Relaxed structures from a DFT study of gaseous Hf(OEt)4; name: tetraethoxohafnium

They can include metastable forms and fragments. An ion may have rearranged or come apart. Learned potentials proposed many of the starting structures.

The neutral form of Hf(OEt)4 (8 C, 20 H, 1 Hf and 4 O atoms, singlet), relaxed in ωB97X-D3(BJ):
33
pbc="F F F"
Hf -0.31 0.682 0.314
C -1.32 1.489 -3.28
C -1.926 2.221 -2.089
O -1.416 1.742 -0.877
H -1.727 1.876 -4.229
H -0.225 1.614 -3.293
H -1.539 0.41 -3.223
H -1.721 3.305 -2.168
H -3.026 2.102 -2.092
C 1.322 -2.749 -0.89
C 1.659 -1.356 -1.401
O 0.89 -0.376 -0.765
H 0.259 -2.981 -1.066
H 1.511 -2.819 0.193
H 1.933 -3.512 -1.399
H 1.484 -1.3 -2.492
H 2.731 -1.14 -1.236
C 3.063 1.926 2.041
C 1.673 2.513 2.243
O 0.718 1.843 1.473
H 3.08 0.863 2.331
H 3.362 1.997 0.982
H 3.809 2.464 2.649
H 1.672 3.586 1.972
H 1.389 2.452 3.311
C -2.099 -2.816 1.321
C -2.274 -1.441 1.951
O -1.42 -0.499 1.368
H -2.325 -2.779 0.243
H -1.063 -3.169 1.442
H -2.774 -3.55 1.791
H -3.322 -1.104 1.839
H -2.068 -1.495 3.037

The cation of Hf(OEt)4 (8 C, 20 H, 1 Hf and 4 O atoms, charge +1, doublet), relaxed in ωB97X-D3(BJ):
33
pbc="F F F"
Hf 0.169 0.244 0.638
C -2.223 1.713 -2.022
C -0.913 2.364 -1.621
O -0.277 1.627 -0.583
H -2.71 2.296 -2.819
H -2.054 0.693 -2.403
H -2.914 1.661 -1.166
H -0.219 2.422 -2.476
H -1.079 3.389 -1.252
C 1.227 -3.09 -0.947
C 2.214 -1.985 -0.619
O 1.555 -0.886 0
H 0.457 -2.732 -1.65
H 0.73 -3.456 -0.034
H 1.746 -3.939 -1.417
H 2.716 -1.617 -1.528
H 2.992 -2.345 0.074
C 2.91 2.316 0.996
C 2.211 2.118 2.319
O 1.107 1.319 2.323
H 3.262 1.352 0.594
H 2.23 2.781 0.264
H 3.781 2.974 1.122
H 1.888 3.066 2.827
H 2.865 1.715 3.139
C -2.984 -2.043 0.116
C -2.499 -1.502 1.448
O -1.332 -0.708 1.274
H -3.236 -1.22 -0.572
H -2.214 -2.676 -0.354
H -3.887 -2.655 0.26
H -3.269 -0.875 1.926
H -2.252 -2.321 2.143

The anion of Hf(OEt)4 (8 C, 20 H, 1 Hf and 4 O atoms, charge -1, doublet), relaxed in ωB97X-D3(BJ):
33
pbc="F F F"
Hf -0.056 -0.362 -0.174
C 1.113 -3.361 -2.345
C 1.777 -2.717 -1.129
O 0.838 -2.169 -0.256
H 0.555 -2.594 -2.904
H 1.865 -3.816 -3.016
H 0.406 -4.145 -2.026
H 2.383 -3.481 -0.595
H 2.486 -1.942 -1.487
C -1.147 -0.534 3.997
C -1.725 -1.026 2.668
O -0.928 -0.682 1.599
H -1.064 0.565 3.999
H -0.138 -0.951 4.149
H -1.785 -0.839 4.846
H -1.853 -2.129 2.722
H -2.748 -0.605 2.545
C -0.342 1.55 -3.714
C 0.847 1.183 -2.825
O 0.591 0.064 -2.047
H -0.115 2.431 -4.343
H -1.222 1.777 -3.092
H -0.604 0.705 -4.373
H 1.098 2.053 -2.181
H 1.733 1.001 -3.473
C -0.931 2.826 1.843
C 0.437 2.203 1.567
O 0.468 1.529 0.35
H -1.698 2.037 1.877
H -0.938 3.372 2.804
H -1.2 3.529 1.037
H 0.691 1.524 2.407
H 1.206 3.007 1.571
